Relaxed surfaces of La3AlN (Pm-3m)

Miller indices refer to the conventional cell with roughly a = 5.1 Å. A slab's termination, or an adsorbate's site, needn't be the most stable one. Unless it was free, the lattice is the bulk crystal's, which may come from another functional.

A (110) slab with La2 beyond the crystal's formula (3 Al, 11 La and 3 N atoms), relaxed in r2SCAN:
17
Lattice="5.1008 0 0 0 7.2137 0 0 0 26.4605" pbc="T T F"
La 2.55 1.797 7.963
La 2.55 5.417 7.963
N 2.55 0 9.469
Al 0 3.607 9.564
La 0 0 9.817
La 2.55 1.857 11.43
La 2.55 5.356 11.43
Al 0 0 13.23
La 0 3.607 13.23
N 2.55 3.607 13.23
La 2.55 1.857 15.031
La 2.55 5.356 15.031
La 0 0 16.643
Al 0 3.607 16.896
N 2.55 0 16.992
La 2.55 1.797 18.498
La 2.55 5.417 18.498

A (110) slab with La2 beyond the crystal's formula (6 Al, 20 La and 6 N atoms), relaxed in r2SCAN:
32
Lattice="5.1008 0 0 0 14.4274 0 0 0 26.4605" pbc="T T F"
La 2.55 12.565 7.928
La 2.55 1.806 8.035
La 2.55 8.807 8.155
N 2.55 14.307 9.436
N 2.55 7.315 9.711
Al 0 10.699 9.65
Al 0 3.158 9.769
La 0 14.254 9.819
La 0 7.11 10.005
La 2.55 4.991 10.846
La 2.55 12.371 11.396
La 2.55 1.6 11.554
La 2.55 8.848 11.844
N 2.55 3.637 13.057
La 0 3.667 13.113
Al 0 0 13.23
Al 0 7.214 13.23
La 0 10.76 13.348
N 2.55 10.79 13.404
La 2.55 5.579 14.617
La 2.55 12.827 14.906
La 2.55 2.056 15.065
La 2.55 9.436 15.614
La 0 7.318 16.455
La 0 0.173 16.642
N 2.55 7.112 16.75
Al 0 11.27 16.691
Al 0 3.729 16.81
N 2.55 0.121 17.025
La 2.55 5.62 18.305
La 2.55 12.621 18.426
La 2.55 1.862 18.532

A (110) slab with La6 beyond the crystal's formula (6 Al, 24 La and 6 N atoms), relaxed in r2SCAN:
36
Lattice="7.2137 0 0 0 10.2017 0 0 0 30.0674" pbc="T T F"
La 0 0 8.311
La 1.715 2.882 9.771
La 5.498 2.882 9.771
La 1.715 7.32 9.771
La 5.498 7.32 9.771
La 3.607 0 11.204
N 3.607 2.512 11.241
N 3.607 7.69 11.241
Al 0 0 11.435
Al 0 5.101 11.561
La 3.607 5.101 11.713
La 1.791 2.485 13.251
La 5.423 2.485 13.251
La 1.791 7.717 13.251
La 5.423 7.717 13.251
La 0 0 15.034
Al 3.607 0 15.034
N 0 2.564 15.034
La 0 5.101 15.034
Al 3.607 5.101 15.034
N 0 7.638 15.034
La 1.791 2.485 16.816
La 5.423 2.485 16.816
La 1.791 7.717 16.816
La 5.423 7.717 16.816
La 3.607 5.101 18.355
Al 0 5.101 18.507
Al 0 0 18.632
N 3.607 2.512 18.827
N 3.607 7.69 18.827
La 3.607 0 18.863
La 1.715 2.882 20.296
La 5.498 2.882 20.296
La 1.715 7.32 20.296
La 5.498 7.32 20.296
La 0 0 21.756

A (110) slab (4 Al, 12 La and 4 N atoms), relaxed in r2SCAN:
20
Lattice="5.1008 0 0 0 7.2137 0 0 0 30.0674" pbc="T T F"
La 2.55 5.103 8.192
N 2.55 6.897 9.504
La 0 0.14 9.552
Al 0 3.85 9.921
La 2.55 1.989 11.302
La 2.55 5.605 11.664
Al 0 0.101 13.2
N 2.55 3.586 13.204
La 0 3.596 13.285
La 2.55 1.803 15.034
La 2.55 5.41 15.034
La 0 0.01 16.783
N 2.55 0.021 16.863
Al 0 3.505 16.868
La 2.55 5.216 18.403
La 2.55 1.618 18.766
Al 0 6.97 20.147
La 0 3.467 20.515
N 2.55 3.923 20.564
La 2.55 5.717 21.875

A (110) slab with La2 beyond the crystal's formula (6 Al, 20 La and 6 N atoms), relaxed in r2SCAN:
32
Lattice="5.1008 0 0 0 14.4274 0 0 0 30.0674" pbc="T T F"
La 2.55 2.031 8.296
N 2.55 0.219 9.595
La 0 14.317 9.641
Al 0 3.157 10.098
La 2.55 5.2 11.403
La 2.55 9.016 11.492
La 2.55 12.724 11.453
La 2.55 1.677 11.712
N 2.55 10.664 13.034
N 2.55 3.757 13.213
La 0 10.801 13.248
Al 0 14.283 13.174
Al 0 7.26 13.26
La 0 3.65 13.399
La 2.55 1.803 15.034
La 2.55 5.527 15.037
La 2.55 9.017 15.034
La 2.55 12.508 15.031
La 0 14.384 16.669
La 0 7.233 16.819
Al 0 10.774 16.807
Al 0 3.751 16.893
N 2.55 14.278 16.854
N 2.55 7.37 17.034
La 2.55 1.93 18.356
La 2.55 5.31 18.614
La 2.55 9.018 18.575
La 2.55 12.835 18.665
Al 0 0.45 19.969
La 0 3.717 20.426
N 2.55 3.388 20.472
La 2.55 1.576 21.772

A (110) slab with La6N2 beyond the crystal's formula (6 Al, 24 La and 8 N atoms), relaxed in r2SCAN:
38
Lattice="5.1008 0 0 0 14.4274 0 0 0 30.0674" pbc="T T F"
La 2.55 1.691 7.992
La 2.55 5.425 8.01
N 2.55 0.197 9.596
N 2.55 6.973 9.556
Al 0 3.596 9.657
La 0 7.248 9.702
La 0 0.064 9.777
La 2.55 12.689 11.372
La 2.55 1.897 11.543
La 2.55 8.896 11.487
La 2.55 5.39 11.574
N 2.55 10.787 13.105
Al 0 14.402 13.129
Al 0 7.242 13.195
La 0 10.815 13.171
N 2.55 3.658 13.342
La 0 3.634 13.362
La 2.55 12.592 14.946
La 2.55 1.803 15.034
La 2.55 9.017 15.034
La 2.55 5.442 15.121
La 0 14.4 16.705
N 2.55 14.376 16.725
Al 0 3.632 16.938
La 0 7.219 16.896
Al 0 10.792 16.873
N 2.55 7.247 16.963
La 2.55 1.71 18.524
La 2.55 12.645 18.493
La 2.55 9.138 18.58
La 2.55 5.345 18.696
La 0 3.543 20.29
Al 0 0.01 20.411
La 0 10.786 20.365
N 2.55 3.41 20.471
N 2.55 11.061 20.511
La 2.55 1.916 22.075
La 2.55 12.609 22.057

A (110) slab with Al2La4 beyond the crystal's formula (8 Al, 22 La and 6 N atoms), relaxed in r2SCAN:
36
Lattice="5.1008 0 0 0 14.4274 0 0 0 30.0674" pbc="T T F"
La 2.55 1.915 8.114
La 2.55 12.496 8.113
N 2.55 14.413 9.467
La 0 14.413 9.707
Al 0 3.207 9.966
Al 0 11.201 9.967
La 2.55 5.212 11.343
La 2.55 9.182 11.366
La 2.55 1.707 11.586
La 2.55 12.729 11.597
N 2.55 3.718 13.143
N 2.55 10.692 13.128
Al 0 7.228 13.224
La 0 10.828 13.25
La 0 3.615 13.284
Al 0 14.418 13.314
La 2.55 5.508 14.92
La 2.55 1.803 15.034
La 2.55 9.017 15.034
La 2.55 12.526 15.147
Al 0 3.616 16.753
La 0 7.207 16.818
Al 0 10.807 16.843
La 0 14.419 16.783
N 2.55 7.342 16.939
N 2.55 14.316 16.925
La 2.55 1.9 18.481
La 2.55 5.306 18.47
La 2.55 8.853 18.701
La 2.55 12.822 18.724
Al 0 0.399 20.102
Al 0 6.833 20.1
La 0 3.621 20.36
N 2.55 3.621 20.601
La 2.55 1.692 21.953
La 2.55 5.538 21.954

A (110) slab with Al2La6 beyond the crystal's formula (8 Al, 24 La and 6 N atoms), relaxed in r2SCAN:
38
Lattice="5.1008 0 0 0 14.4274 0 0 0 30.0674" pbc="T T F"
La 2.55 1.648 8.061
La 2.55 12.181 8.211
N 2.55 14.222 9.456
Al 0 3.123 9.832
La 0 7.591 9.77
La 0 14.217 9.775
Al 0 10.932 9.977
La 2.55 5.087 11.093
La 2.55 9.125 11.401
La 2.55 1.67 11.561
La 2.55 12.724 11.753
Al 0 7.213 13.048
N 2.55 3.645 13.129
La 0 3.602 13.204
La 0 10.797 13.348
N 2.55 10.802 13.303
Al 0 14.397 13.366
La 2.55 5.499 14.777
La 2.55 1.803 15.034
La 2.55 9.017 15.034
La 2.55 12.536 15.29
Al 0 3.637 16.701
La 0 7.237 16.72
N 2.55 7.232 16.764
La 0 0.004 16.863
N 2.55 14.389 16.939
Al 0 10.821 17.019
La 2.55 5.31 18.314
La 2.55 1.937 18.506
La 2.55 8.909 18.667
La 2.55 12.947 18.975
Al 0 7.102 20.09
Al 0 0.484 20.236
La 0 3.818 20.292
La 0 10.443 20.298
N 2.55 3.812 20.612
La 2.55 5.853 21.857
La 2.55 1.958 22.006
